Relaxed structures from a DFT study of an adlayer of MeCp on Rh(111)

They can include metastable forms and reference structures, such as a clean host or a free molecule. Learned potentials proposed many of the starting structures, and made any amorphous part.

A slab (C24H28Rh100), relaxed in rev-vdW-DF2 with the first 50 atoms held:
152
Lattice="13.4753 0 0 -6.7377 11.67 0 0 0 27.5" pbc="T T F"
Rh 0 1.556 6
Rh 2.695 1.556 6
Rh 5.39 1.556 6
Rh 8.085 1.556 6
Rh 10.78 1.556 6
Rh -1.347 3.89 6
Rh 1.348 3.89 6
Rh 4.043 3.89 6
Rh 6.738 3.89 6
Rh 9.433 3.89 6
Rh -2.695 6.224 6
Rh 0 6.224 6
Rh 2.695 6.224 6
Rh 5.39 6.224 6
Rh 8.085 6.224 6
Rh -4.043 8.558 6
Rh -1.347 8.558 6
Rh 1.348 8.558 6
Rh 4.043 8.558 6
Rh 6.738 8.558 6
Rh -5.39 10.892 6
Rh -2.695 10.892 6
Rh 0 10.892 6
Rh 2.695 10.892 6
Rh 5.39 10.892 6
Rh 1.348 0.778 8.2
Rh 4.043 0.778 8.2
Rh 6.738 0.778 8.2
Rh 9.433 0.778 8.2
Rh 12.128 0.778 8.2
Rh 0 3.112 8.2
Rh 2.695 3.112 8.2
Rh 5.39 3.112 8.2
Rh 8.085 3.112 8.2
Rh 10.78 3.112 8.2
Rh -1.347 5.446 8.2
Rh 1.348 5.446 8.2
Rh 4.043 5.446 8.2
Rh 6.738 5.446 8.2
Rh 9.433 5.446 8.2
Rh -2.695 7.78 8.2
Rh 0 7.78 8.2
Rh 2.695 7.78 8.2
Rh 5.39 7.78 8.2
Rh 8.085 7.78 8.2
Rh -4.043 10.114 8.2
Rh -1.347 10.114 8.2
Rh 1.348 10.114 8.2
Rh 4.043 10.114 8.2
Rh 6.738 10.114 8.2
Rh 1.346 7.002 10.337
Rh 0.002 0.002 10.398
Rh 8.082 0.012 10.389
Rh -1.332 2.317 10.371
Rh 1.347 2.33 10.374
Rh 4.038 2.324 10.36
Rh 6.739 2.335 10.373
Rh 9.424 2.33 10.383
Rh 0.011 4.655 10.37
Rh 2.686 4.663 10.369
Rh 5.398 4.666 10.377
Rh 8.086 4.664 10.371
Rh 10.779 4.665 10.37
Rh -1.35 7.011 10.373
Rh 4.044 7.016 10.37
Rh 6.739 7.021 10.368
Rh 9.427 7.009 10.359
Rh -2.695 9.335 10.373
Rh -0.016 9.335 10.373
Rh 2.705 9.33 10.369
Rh 5.393 9.337 10.375
Rh 8.082 9.338 10.39
Rh -4.043 11.664 10.39
Rh -1.369 11.664 10.372
Rh 4.052 11.664 10.356
Rh 10.789 1.543 12.502
Rh 5.37 1.552 12.511
Rh -1.374 3.898 12.497
Rh 4.045 3.917 12.496
Rh -2.693 6.193 12.504
Rh 0.012 6.233 12.503
Rh 2.673 6.235 12.505
Rh 5.38 6.21 12.495
Rh 8.094 6.237 12.508
Rh 1.346 8.538 12.504
Rh -5.394 10.892 12.492
Rh 0.015 10.895 12.499
Rh 2.669 10.891 12.501
Rh 2.707 1.575 12.584
Rh 9.441 3.891 12.611
Rh -4.036 8.53 12.585
Rh 5.363 10.893 12.599
Rh 8.083 1.538 12.742
Rh -0.007 1.57 12.725
Rh 1.348 3.928 12.723
Rh 6.715 3.91 12.684
Rh -1.323 8.537 12.726
Rh 4.008 8.54 12.731
Rh 6.731 8.544 12.706
Rh -2.686 10.888 12.713
C 2.27 1.875 14.625
C 8.894 3.604 14.64
C -3.555 8.752 14.625
C 5.335 10.331 14.634
C 0.899 1.316 14.695
C 7.256 1.892 14.734
C -0.045 2.399 14.746
C 6.551 3.189 14.707
C 2.104 3.342 14.696
C 7.551 4.223 14.673
C 6.089 8.079 14.73
C -2.189 8.194 14.704
C 4.166 9.428 14.713
C 6.522 9.449 14.684
C -3.389 10.221 14.684
C -1.988 10.535 14.738
C 8.673 2.138 14.759
C 0.705 3.677 14.782
C 4.606 8.058 14.779
C -1.224 9.262 14.783
H 10.646 1.285 15.014
H 7.393 5.239 15.038
H 0.696 0.326 15.102
H 5.545 3.314 15.113
H 2.896 3.999 15.065
H -1.997 7.187 15.082
H 3.2 9.756 15.103
H 7.479 9.786 15.08
H -4.163 10.88 15.076
H 6.81 0.996 15.171
H 3.086 1.404 15.187
H -1.04 2.328 15.191
H 9.712 4.065 15.21
H -0.874 5.09 15.207
H 4.218 5.973 15.202
H 6.679 7.269 15.165
H -4.362 8.263 15.182
H 0.784 9.955 15.193
H 5.329 11.262 15.212
H -1.592 11.449 15.185
H 0.77 5.761 15.357
H 2.794 7.031 15.362
H 0.563 8.198 15.372
H 9.311 0.212 15.49
C 9.648 1.258 15.485
C 0.157 4.863 15.526
C 3.88 6.972 15.525
C 0.08 9.174 15.526
H 9.755 1.6 16.533
H 0.142 4.65 16.612
H 4.076 7.069 16.61
H -0.097 9.307 16.611

A slab (C24H28Rh100), relaxed in rev-vdW-DF2 with the first 50 atoms held:
152
Lattice="13.4753 0 0 -6.7377 11.67 0 0 0 27.5" pbc="T T F"
Rh 0 1.556 6
Rh 2.695 1.556 6
Rh 5.39 1.556 6
Rh 8.085 1.556 6
Rh 10.78 1.556 6
Rh -1.347 3.89 6
Rh 1.348 3.89 6
Rh 4.043 3.89 6
Rh 6.738 3.89 6
Rh 9.433 3.89 6
Rh -2.695 6.224 6
Rh 0 6.224 6
Rh 2.695 6.224 6
Rh 5.39 6.224 6
Rh 8.085 6.224 6
Rh -4.043 8.558 6
Rh -1.347 8.558 6
Rh 1.348 8.558 6
Rh 4.043 8.558 6
Rh 6.738 8.558 6
Rh -5.39 10.892 6
Rh -2.695 10.892 6
Rh 0 10.892 6
Rh 2.695 10.892 6
Rh 5.39 10.892 6
Rh 1.348 0.778 8.2
Rh 4.043 0.778 8.2
Rh 6.738 0.778 8.2
Rh 9.433 0.778 8.2
Rh 12.128 0.778 8.2
Rh 0 3.112 8.2
Rh 2.695 3.112 8.2
Rh 5.39 3.112 8.2
Rh 8.085 3.112 8.2
Rh 10.78 3.112 8.2
Rh -1.347 5.446 8.2
Rh 1.348 5.446 8.2
Rh 4.043 5.446 8.2
Rh 6.738 5.446 8.2
Rh 9.433 5.446 8.2
Rh -2.695 7.78 8.2
Rh 0 7.78 8.2
Rh 2.695 7.78 8.2
Rh 5.39 7.78 8.2
Rh 8.085 7.78 8.2
Rh -4.043 10.114 8.2
Rh -1.347 10.114 8.2
Rh 1.348 10.114 8.2
Rh 4.043 10.114 8.2
Rh 6.738 10.114 8.2
Rh 1.346 7.002 10.337
Rh -0.002 0.009 10.4
Rh 8.082 0.006 10.382
Rh 10.791 0.009 10.379
Rh -1.338 2.317 10.392
Rh 1.343 2.329 10.377
Rh 4.034 2.325 10.356
Rh 6.745 2.32 10.361
Rh 9.436 2.332 10.376
Rh 0.007 4.646 10.374
Rh 2.682 4.665 10.366
Rh 5.391 4.67 10.36
Rh 8.106 4.664 10.37
Rh 10.773 4.662 10.387
Rh -4.043 7.012 10.355
Rh -1.349 7.009 10.373
Rh 4.044 7.026 10.369
Rh 6.743 7.025 10.369
Rh -5.392 9.341 10.392
Rh -2.695 9.333 10.372
Rh -0.015 9.332 10.372
Rh 2.709 9.339 10.37
Rh 5.394 9.344 10.378
Rh -4.042 11.663 10.391
Rh -1.368 11.659 10.366
Rh 5.379 1.562 12.503
Rh -1.352 3.916 12.5
Rh 4.068 3.917 12.505
Rh 6.705 3.902 12.497
Rh -2.695 6.206 12.51
Rh 0.015 6.234 12.504
Rh 2.684 6.237 12.504
Rh 5.392 6.199 12.496
Rh 8.09 6.227 12.504
Rh 1.347 8.535 12.502
Rh -5.391 10.894 12.493
Rh 0.001 10.898 12.497
Rh 2.659 10.872 12.496
Rh 10.758 1.55 12.596
Rh 2.718 1.573 12.569
Rh -4.037 8.537 12.59
Rh 5.375 10.893 12.59
Rh 0.003 1.579 12.743
Rh 8.048 1.552 12.69
Rh 1.366 3.932 12.712
Rh 9.419 3.91 12.737
Rh -1.322 8.534 12.723
Rh 4.014 8.542 12.734
Rh 6.734 8.541 12.705
Rh -2.682 10.89 12.716
C 10.194 1.767 14.63
C 2.348 1.87 14.615
C -3.55 8.781 14.628
C 5.366 10.351 14.629
C 8.81 1.247 14.683
C 0.975 1.325 14.702
C 7.896 2.356 14.714
C 10.071 3.24 14.713
C 2.202 3.337 14.674
C 6.088 8.091 14.734
C -2.198 8.191 14.701
C 4.184 9.468 14.71
C 6.54 9.453 14.683
C -3.348 10.247 14.693
C -1.937 10.525 14.739
C 0.045 2.419 14.761
C 8.682 3.614 14.773
C 0.809 3.689 14.783
C 4.605 8.091 14.784
C -1.207 9.234 14.78
H 3.011 3.984 15.021
H 0.763 0.339 15.114
H 8.577 0.254 15.072
H 6.877 2.307 15.105
H 10.867 3.871 15.116
H -2.029 7.178 15.075
H 3.224 9.816 15.1
H 7.501 9.782 15.074
H -4.103 10.919 15.098
H 10.959 1.251 15.218
H 3.173 1.395 15.157
H -0.931 2.356 15.237
H 7.137 5.058 15.215
H -0.693 5.202 15.176
H 4.179 6.015 15.213
H 6.666 7.269 15.161
H -4.364 8.312 15.193
H 0.83 9.843 15.177
H 5.378 11.284 15.202
H -1.502 11.434 15.164
H 0.982 5.74 15.428
H 8.8 5.69 15.37
H 2.781 7.107 15.391
H 0.529 8.102 15.389
C 8.163 4.807 15.53
C 0.3 4.886 15.539
C 3.867 7.021 15.539
C 0.092 9.102 15.525
H 0.214 4.645 16.615
H 8.144 4.582 16.613
H 4.08 7.113 16.621
H -0.077 9.266 16.607

A slab (C24H28Rh100), relaxed in rev-vdW-DF2 with the first 50 atoms held:
152
Lattice="13.4753 0 0 -6.7377 11.67 0 0 0 27.5" pbc="T T F"
Rh 0 1.556 6
Rh 2.695 1.556 6
Rh 5.39 1.556 6
Rh 8.085 1.556 6
Rh 10.78 1.556 6
Rh -1.347 3.89 6
Rh 1.348 3.89 6
Rh 4.043 3.89 6
Rh 6.738 3.89 6
Rh 9.433 3.89 6
Rh -2.695 6.224 6
Rh 0 6.224 6
Rh 2.695 6.224 6
Rh 5.39 6.224 6
Rh 8.085 6.224 6
Rh -4.043 8.558 6
Rh -1.347 8.558 6
Rh 1.348 8.558 6
Rh 4.043 8.558 6
Rh 6.738 8.558 6
Rh -5.39 10.892 6
Rh -2.695 10.892 6
Rh 0 10.892 6
Rh 2.695 10.892 6
Rh 5.39 10.892 6
Rh 1.348 0.778 8.2
Rh 4.043 0.778 8.2
Rh 6.738 0.778 8.2
Rh 9.433 0.778 8.2
Rh 12.128 0.778 8.2
Rh 0 3.112 8.2
Rh 2.695 3.112 8.2
Rh 5.39 3.112 8.2
Rh 8.085 3.112 8.2
Rh 10.78 3.112 8.2
Rh -1.347 5.446 8.2
Rh 1.348 5.446 8.2
Rh 4.043 5.446 8.2
Rh 6.738 5.446 8.2
Rh 9.433 5.446 8.2
Rh -2.695 7.78 8.2
Rh 0 7.78 8.2
Rh 2.695 7.78 8.2
Rh 5.39 7.78 8.2
Rh 8.085 7.78 8.2
Rh -4.043 10.114 8.2
Rh -1.347 10.114 8.2
Rh 1.348 10.114 8.2
Rh 4.043 10.114 8.2
Rh 6.738 10.114 8.2
Rh -1.346 2.332 10.338
Rh 2.7 9.332 10.343
Rh 5.386 0.001 10.376
Rh 8.076 0.006 10.37
Rh 1.356 2.337 10.379
Rh 4.047 2.33 10.377
Rh 6.728 2.339 10.376
Rh 9.42 2.344 10.374
Rh 0.017 4.656 10.364
Rh 2.701 4.664 10.374
Rh 5.394 4.663 10.376
Rh 8.081 4.669 10.376
Rh 10.761 4.659 10.366
Rh -1.35 7.002 10.358
Rh 1.368 6.992 10.367
Rh 4.04 6.993 10.381
Rh 6.743 7.003 10.406
Rh 9.412 7.003 10.369
Rh 5.399 9.336 10.373
Rh 8.073 9.339 10.378
Rh -2.709 9.355 10.376
Rh -0.002 9.353 10.364
Rh -4.036 11.664 10.402
Rh 4.056 11.664 10.37
Rh 6.74 11.659 10.381
Rh 2.668 1.536 12.504
Rh 8.114 1.544 12.496
Rh -0.018 1.583 12.504
Rh 10.783 1.563 12.503
Rh -1.349 3.881 12.498
Rh -2.673 6.242 12.497
Rh -0.03 6.235 12.494
Rh 5.378 6.23 12.493
Rh -1.346 8.528 12.496
Rh -4.036 8.556 12.508
Rh 1.356 8.564 12.5
Rh 4.001 8.564 12.512
Rh 2.69 10.889 12.5
Rh 5.386 1.553 12.587
Rh 4.041 3.886 12.583
Rh 6.74 3.883 12.595
Rh -5.411 10.892 12.624
Rh 1.327 3.885 12.703
Rh 9.462 3.874 12.723
Rh 2.682 6.24 12.736
Rh 8.094 6.224 12.705
Rh 6.71 8.557 12.691
Rh 0.025 10.881 12.678
Rh 5.353 10.934 12.716
Rh -2.698 10.868 12.763
C 5.445 1.015 14.624
C 3.569 4.14 14.622
C 7.246 4.145 14.63
C 4.295 0.091 14.732
C 6.651 0.16 14.658
C 2.209 3.561 14.682
C 8.603 3.558 14.703
C 1.247 4.629 14.736
C 3.384 5.605 14.705
C 7.441 5.61 14.689
C 8.851 5.893 14.726
C 5.852 8.852 14.688
C 7.262 9.132 14.693
C 5.137 10.141 14.716
C -0.491 10.453 14.719
C -6.011 10.598 14.652
C 6.108 11.202 14.748
C 9.587 4.608 14.771
C 1.98 5.92 14.784
C -1.971 10.401 14.8
H 7.621 0.522 15.005
H -0.23 1.649 15.028
H 2.023 2.552 15.054
H 8.784 2.553 15.091
H 4.158 6.257 15.116
H 6.676 6.274 15.091
H 9.294 6.796 15.15
H 5.403 7.947 15.097
H 8.007 8.45 15.102
H 0.124 9.652 15.133
H 4.125 10.237 15.114
H 3.342 0.419 15.155
H 5.435 1.944 15.201
H 4.371 3.674 15.202
H 6.44 3.695 15.217
H 0.247 4.532 15.16
H -1.901 5.32 15.219
H 0.386 7.314 15.222
H -2.335 8.306 15.207
H 11.391 3.549 15.33
H -5.21 11.044 15.254
H 11.569 1.157 15.373
H 2.026 7.997 15.386
C 12.62 0.84 15.45
C -2.586 4.509 15.517
C 1.418 7.092 15.541
C -2.618 9.3 15.594
H -3.711 9.379 15.583
H 12.882 0.736 16.521
H 10.704 4.598 16.605
H 1.4 6.863 16.624
H -2.283 9.363 16.647

A slab (C24H28Rh100), relaxed in rev-vdW-DF2 with the first 50 atoms held:
152
Lattice="13.4753 0 0 -6.7377 11.67 0 0 0 27.5" pbc="T T F"
Rh 0 1.556 6
Rh 2.695 1.556 6
Rh 5.39 1.556 6
Rh 8.085 1.556 6
Rh 10.78 1.556 6
Rh -1.347 3.89 6
Rh 1.348 3.89 6
Rh 4.043 3.89 6
Rh 6.738 3.89 6
Rh 9.433 3.89 6
Rh -2.695 6.224 6
Rh 0 6.224 6
Rh 2.695 6.224 6
Rh 5.39 6.224 6
Rh 8.085 6.224 6
Rh -4.043 8.558 6
Rh -1.347 8.558 6
Rh 1.348 8.558 6
Rh 4.043 8.558 6
Rh 6.738 8.558 6
Rh -5.39 10.892 6
Rh -2.695 10.892 6
Rh 0 10.892 6
Rh 2.695 10.892 6
Rh 5.39 10.892 6
Rh 1.348 0.778 8.2
Rh 4.043 0.778 8.2
Rh 6.738 0.778 8.2
Rh 9.433 0.778 8.2
Rh 12.128 0.778 8.2
Rh 0 3.112 8.2
Rh 2.695 3.112 8.2
Rh 5.39 3.112 8.2
Rh 8.085 3.112 8.2
Rh 10.78 3.112 8.2
Rh -1.347 5.446 8.2
Rh 1.348 5.446 8.2
Rh 4.043 5.446 8.2
Rh 6.738 5.446 8.2
Rh 9.433 5.446 8.2
Rh -2.695 7.78 8.2
Rh 0 7.78 8.2
Rh 2.695 7.78 8.2
Rh 5.39 7.78 8.2
Rh 8.085 7.78 8.2
Rh -4.043 10.114 8.2
Rh -1.347 10.114 8.2
Rh 1.348 10.114 8.2
Rh 4.043 10.114 8.2
Rh 6.738 10.114 8.2
Rh 2.698 0.001 10.338
Rh -0.006 0.02 10.37
Rh 5.392 0.006 10.375
Rh 8.089 0.008 10.36
Rh 10.772 0.021 10.373
Rh -1.348 2.337 10.374
Rh 1.337 2.334 10.374
Rh 4.058 2.329 10.368
Rh 6.739 2.333 10.374
Rh 9.436 2.337 10.391
Rh -0.01 4.671 10.362
Rh 2.694 4.67 10.369
Rh 5.412 4.662 10.368
Rh 8.084 4.662 10.39
Rh 10.776 4.67 10.39
Rh -4.041 6.999 10.371
Rh -1.368 6.99 10.38
Rh 1.346 7.011 10.386
Rh 4.037 7.003 10.367
Rh 6.745 6.996 10.351
Rh -5.38 9.333 10.361
Rh -2.705 9.325 10.38
Rh 0.013 9.325 10.393
Rh 2.698 9.333 10.377
Rh 5.387 9.339 10.374
Rh 2.691 1.542 12.504
Rh 1.373 3.909 12.506
Rh 4.02 3.905 12.493
Rh 9.426 3.892 12.49
Rh -0.011 6.22 12.521
Rh 5.399 6.217 12.497
Rh -1.326 8.568 12.511
Rh 6.737 8.594 12.492
Rh -5.373 10.912 12.499
Rh -2.713 10.902 12.511
Rh -0.011 10.867 12.509
Rh 2.68 10.911 12.514
Rh 5.403 10.89 12.489
Rh 8.069 1.536 12.589
Rh -1.33 3.906 12.587
Rh 2.692 6.216 12.608
Rh 8.056 6.242 12.562
Rh 5.355 1.532 12.725
Rh 0.028 1.558 12.731
Rh 10.783 1.55 12.712
Rh 6.715 3.888 12.717
Rh -2.704 6.248 12.72
Rh -4.049 8.6 12.719
Rh 4.09 8.572 12.654
Rh 1.35 8.563 12.791
C 7.575 1.774 14.628
C -1.313 3.381 14.627
C 8.386 6.542 14.61
C 2.847 6.822 14.632
C 4.051 7.678 14.639
C 11.438 1.121 14.739
C 6.218 1.192 14.703
C -0.133 2.496 14.706
C 10.987 2.485 14.684
C 7.38 3.242 14.692
C 5.972 3.528 14.738
C 9.739 5.957 14.681
C 8.576 8.004 14.681
C 3.647 9.059 14.69
C -0.554 1.119 14.787
C 5.234 2.242 14.78
C -2.773 7.016 14.752
C 1.691 7.739 14.797
C -3.495 8.312 14.787
C 2.172 9.097 14.754
H 5.028 7.318 14.973
H 7.791 8.675 15.037
H 6.041 0.18 15.077
H 0.83 2.849 15.086
H 10.025 2.809 15.077
H 8.137 3.909 15.1
H 9.93 4.958 15.068
H 7.549 6.081 15.146
H 4.271 9.861 15.085
H 10.854 0.311 15.181
H 8.386 1.302 15.195
H 3.216 2.901 15.192
H -1.314 4.323 15.189
H 5.542 4.438 15.166
H 2.853 5.882 15.2
H -1.802 6.901 15.221
H -1.933 9.753 15.203
H 1.633 9.932 15.208
H 6.646 10.714 15.197
H 0.109 6.356 15.261
H 1.278 0.159 15.407
H 3.465 1.145 15.361
H -3.585 10.373 15.423
C 0.192 0.053 15.54
C 3.93 2.129 15.521
C -2.946 9.488 15.549
C 0.527 7.309 15.63
H -0.26 8.073 15.641
H -0.036 0.128 16.621
H 4.104 2.26 16.606
H -2.892 9.246 16.628
H 0.864 7.144 16.672

A slab (C30H35Rh100), relaxed in rev-vdW-DF2 with the first 50 atoms held:
165
Lattice="13.4753 0 0 -6.7377 11.67 0 0 0 27.5" pbc="T T F"
Rh 0 1.556 6
Rh 2.695 1.556 6
Rh 5.39 1.556 6
Rh 8.085 1.556 6
Rh 10.78 1.556 6
Rh -1.347 3.89 6
Rh 1.348 3.89 6
Rh 4.043 3.89 6
Rh 6.738 3.89 6
Rh 9.433 3.89 6
Rh -2.695 6.224 6
Rh 0 6.224 6
Rh 2.695 6.224 6
Rh 5.39 6.224 6
Rh 8.085 6.224 6
Rh -4.043 8.558 6
Rh -1.347 8.558 6
Rh 1.348 8.558 6
Rh 4.043 8.558 6
Rh 6.738 8.558 6
Rh -5.39 10.892 6
Rh -2.695 10.892 6
Rh 0 10.892 6
Rh 2.695 10.892 6
Rh 5.39 10.892 6
Rh 1.348 0.778 8.2
Rh 4.043 0.778 8.2
Rh 6.738 0.778 8.2
Rh 9.433 0.778 8.2
Rh 12.128 0.778 8.2
Rh 0 3.112 8.2
Rh 2.695 3.112 8.2
Rh 5.39 3.112 8.2
Rh 8.085 3.112 8.2
Rh 10.78 3.112 8.2
Rh -1.347 5.446 8.2
Rh 1.348 5.446 8.2
Rh 4.043 5.446 8.2
Rh 6.738 5.446 8.2
Rh 9.433 5.446 8.2
Rh -2.695 7.78 8.2
Rh 0 7.78 8.2
Rh 2.695 7.78 8.2
Rh 5.39 7.78 8.2
Rh 8.085 7.78 8.2
Rh -4.043 10.114 8.2
Rh -1.347 10.114 8.2
Rh 1.348 10.114 8.2
Rh 4.043 10.114 8.2
Rh 6.738 10.114 8.2
Rh 0.002 4.673 10.346
Rh 2.706 4.656 10.345
Rh 1.353 7.012 10.348
Rh 5.397 0.017 10.374
Rh 8.101 0.006 10.399
Rh -1.336 2.321 10.371
Rh 1.349 2.314 10.376
Rh 4.049 2.318 10.405
Rh 6.736 2.332 10.378
Rh 9.43 2.333 10.351
Rh 5.397 4.672 10.395
Rh 8.078 4.676 10.351
Rh 10.768 4.675 10.37
Rh -4.047 7.016 10.372
Rh -1.363 7.007 10.359
Rh 4.059 7.002 10.366
Rh 6.733 7.012 10.379
Rh -2.686 9.336 10.385
Rh -0.008 9.348 10.377
Rh 5.397 9.331 10.368
Rh 8.079 9.331 10.42
Rh 2.699 9.351 10.385
Rh -6.729 11.664 10.366
Rh -4.042 11.669 10.376
Rh 4.04 11.66 10.362
Rh 10.782 1.559 12.493
Rh -1.353 3.882 12.486
Rh 1.339 3.923 12.497
Rh 4.018 3.897 12.503
Rh 9.449 3.888 12.489
Rh 0.026 6.211 12.507
Rh 2.664 6.211 12.496
Rh 8.085 6.222 12.489
Rh 1.362 8.563 12.502
Rh -2.666 10.915 12.508
Rh 0.012 10.878 12.513
Rh 5.374 10.908 12.487
Rh 8.087 1.545 12.643
Rh 6.725 3.904 12.622
Rh 4.03 8.539 12.56
Rh -3.999 8.575 12.605
Rh -5.384 10.906 12.57
Rh 5.374 1.548 12.731
Rh -0.036 1.577 12.714
Rh 2.694 1.577 12.708
Rh -2.707 6.184 12.659
Rh 5.37 6.207 12.727
Rh -1.295 8.545 12.694
Rh 6.743 8.565 12.698
Rh 2.699 10.927 12.707
H 3.96 10.393 14.511
C 8.339 2.454 14.606
C 6.21 3.433 14.626
C 7.62 3.726 14.594
C 4.44 8.192 14.602
C -3.358 8.272 14.626
C -5.448 11.447 14.614
C 0.103 0.653 14.685
C 2.451 0.681 14.682
C 7.372 1.39 14.661
C 1.995 2.041 14.717
C 6.008 1.97 14.747
C -2.001 6.319 14.672
C 4.673 6.742 14.732
C -3.357 6.796 14.659
C -1.116 7.497 14.674
C 6.772 7.841 14.729
C -1.934 8.681 14.728
C 5.758 8.849 14.666
C 0.514 2.032 14.761
C 6.094 6.535 14.752
H -1.952 10.803 14.948
C 3.07 10.911 14.891
H 9.359 2.379 14.97
H 8.091 4.635 14.964
H 9.273 6.22 15.037
H 12.623 0.304 15.078
H 3.407 0.354 15.07
H 7.578 0.408 15.081
H 2.558 2.874 15.142
H 5.464 4.096 15.054
H -1.692 5.357 15.077
H 2.619 6.174 15.077
H -0.099 7.462 15.074
H 5.885 9.858 15.055
H 6.563 5.688 15.238
H 7.742 7.982 15.198
H 3.604 8.601 15.171
H -4.073 8.835 15.239
H -5.431 10.508 15.179
H -1.303 3.074 15.314
H 0.156 4.1 15.25
H 3.76 4.84 15.33
H 1.64 9.198 15.297
C 3.631 5.924 15.449
H 10.881 1.126 15.537
C -0.222 3.101 15.52
C -1.545 9.919 15.462
H -0.457 10.048 15.507
C 2.087 10.129 15.649
C 10.135 0.364 15.762
C 5.259 1.633 16.027
H 4.27 2.106 16.073
H 5.156 0.561 16.212
H 3.66 6.164 16.529
H -1.947 9.897 16.495
H -0.072 2.958 16.607
C 1.83 10.771 16.835
C 9.397 0.291 16.918
H 5.849 2.041 16.871
H 1.125 10.451 17.604
H 10.186 2.023 17.923
C 9.405 1.261 18.055
H 8.436 1.786 18.137
H 9.576 0.761 19.022

A slab (C30H35Rh100), relaxed in rev-vdW-DF2 with the first 50 atoms held:
165
Lattice="13.4753 0 0 -6.7377 11.67 0 0 0 27.5" pbc="T T F"
Rh 0 1.556 6
Rh 2.695 1.556 6
Rh 5.39 1.556 6
Rh 8.085 1.556 6
Rh 10.78 1.556 6
Rh -1.347 3.89 6
Rh 1.348 3.89 6
Rh 4.043 3.89 6
Rh 6.738 3.89 6
Rh 9.433 3.89 6
Rh -2.695 6.224 6
Rh 0 6.224 6
Rh 2.695 6.224 6
Rh 5.39 6.224 6
Rh 8.085 6.224 6
Rh -4.043 8.558 6
Rh -1.347 8.558 6
Rh 1.348 8.558 6
Rh 4.043 8.558 6
Rh 6.738 8.558 6
Rh -5.39 10.892 6
Rh -2.695 10.892 6
Rh 0 10.892 6
Rh 2.695 10.892 6
Rh 5.39 10.892 6
Rh 1.348 0.778 8.2
Rh 4.043 0.778 8.2
Rh 6.738 0.778 8.2
Rh 9.433 0.778 8.2
Rh 12.128 0.778 8.2
Rh 0 3.112 8.2
Rh 2.695 3.112 8.2
Rh 5.39 3.112 8.2
Rh 8.085 3.112 8.2
Rh 10.78 3.112 8.2
Rh -1.347 5.446 8.2
Rh 1.348 5.446 8.2
Rh 4.043 5.446 8.2
Rh 6.738 5.446 8.2
Rh 9.433 5.446 8.2
Rh -2.695 7.78 8.2
Rh 0 7.78 8.2
Rh 2.695 7.78 8.2
Rh 5.39 7.78 8.2
Rh 8.085 7.78 8.2
Rh -4.043 10.114 8.2
Rh -1.347 10.114 8.2
Rh 1.348 10.114 8.2
Rh 4.043 10.114 8.2
Rh 6.738 10.114 8.2
Rh 1.358 6.997 10.349
Rh 5.38 0.002 10.384
Rh 8.086 0.013 10.395
Rh -1.341 2.336 10.361
Rh 1.347 2.335 10.364
Rh 4.047 2.345 10.363
Rh 6.754 2.325 10.387
Rh 9.433 2.33 10.361
Rh -2.676 4.663 10.393
Rh 0.004 4.655 10.378
Rh 2.704 4.659 10.395
Rh 5.39 4.667 10.369
Rh 8.087 4.667 10.357
Rh -1.346 7.011 10.356
Rh 4.052 7.006 10.409
Rh 6.715 6.998 10.37
Rh 9.427 7.008 10.366
Rh -2.699 9.34 10.367
Rh -0.003 9.343 10.366
Rh 2.707 9.335 10.377
Rh 5.382 9.341 10.376
Rh 8.084 9.327 10.365
Rh -4.034 11.668 10.363
Rh 4.045 11.662 10.359
Rh 6.732 11.662 10.388
Rh 2.717 1.541 12.495
Rh 5.393 1.537 12.512
Rh 10.78 1.571 12.466
Rh 6.747 3.891 12.547
Rh 9.425 3.913 12.53
Rh -2.692 6.219 12.495
Rh 2.675 6.244 12.507
Rh 8.092 6.238 12.489
Rh -0.003 6.258 12.502
Rh 1.318 8.546 12.504
Rh 6.737 8.544 12.499
Rh -5.395 10.902 12.49
Rh 0.016 10.913 12.511
Rh 0.015 1.556 12.556
Rh -1.343 8.561 12.612
Rh 2.683 10.884 12.573
Rh 8.101 1.598 12.725
Rh 1.353 3.899 12.674
Rh 4.032 3.88 12.663
Rh 5.396 6.21 12.747
Rh -4.063 8.541 12.675
Rh 4.033 8.554 12.746
Rh -2.691 10.901 12.734
Rh 5.401 10.912 12.678
Rh -1.343 3.903 12.752
H 9.609 1.285 14.458
H 10.044 3.9 14.54
C 0.091 2.038 14.604
C 1.255 2.937 14.643
C 4.95 3.439 14.621
C 6.287 4.04 14.58
C -1.923 8.829 14.63
C 3.174 10.622 14.617
C -1.092 2.911 14.712
C 0.79 4.298 14.71
C 3.985 4.492 14.719
C 6.118 5.501 14.735
C -3.276 8.233 14.668
C 4.807 8.931 14.747
C -4.252 9.29 14.694
C 5.507 10.225 14.707
C -2.119 10.297 14.743
C -3.531 10.576 14.727
C 4.51 11.25 14.659
C 8.828 1.98 14.81
C -0.684 4.288 14.796
C 4.706 5.767 14.764
C 3.384 9.165 14.751
H 11.405 0.583 15.046
H 4.782 2.418 14.971
H 2.23 2.583 14.983
H -3.46 7.229 15.047
H -0.095 10.945 15.008
H 0.127 1.088 15.149
H 11.444 2.562 15.136
C 9.327 3.319 15.141
H 7.093 3.547 15.107
H 1.339 5.145 15.125
H 8.175 6.035 15.059
H 1.327 8.646 15.111
H -5.259 9.178 15.096
H 6.501 10.362 15.137
H 3.026 4.39 15.209
H 5.285 8.076 15.206
H -1.122 8.38 15.231
H 2.353 11.068 15.186
H -3.972 11.481 15.153
H 4.254 6.617 15.262
H 2.43 7.278 15.335
H 7.046 7.383 15.324
H 5.442 0.515 15.423
H -0.945 6.342 15.354
C 7.175 6.302 15.44
H -2.437 5.382 15.486
C 2.333 8.363 15.472
C -1.092 11.108 15.46
C -1.35 5.355 15.619
C 8.096 1.567 16.004
H 7.628 0.602 16.156
C 8.915 3.661 16.407
H 7.161 6.061 16.521
H -1.037 10.793 16.521
H 2.376 8.586 16.556
H -1.146 5.175 16.692
H 9.146 4.586 16.936
C 8.141 2.568 16.952
C 7.508 2.556 18.305
H 6.719 3.325 18.385
H 7.048 1.582 18.523
H 8.241 2.772 19.099
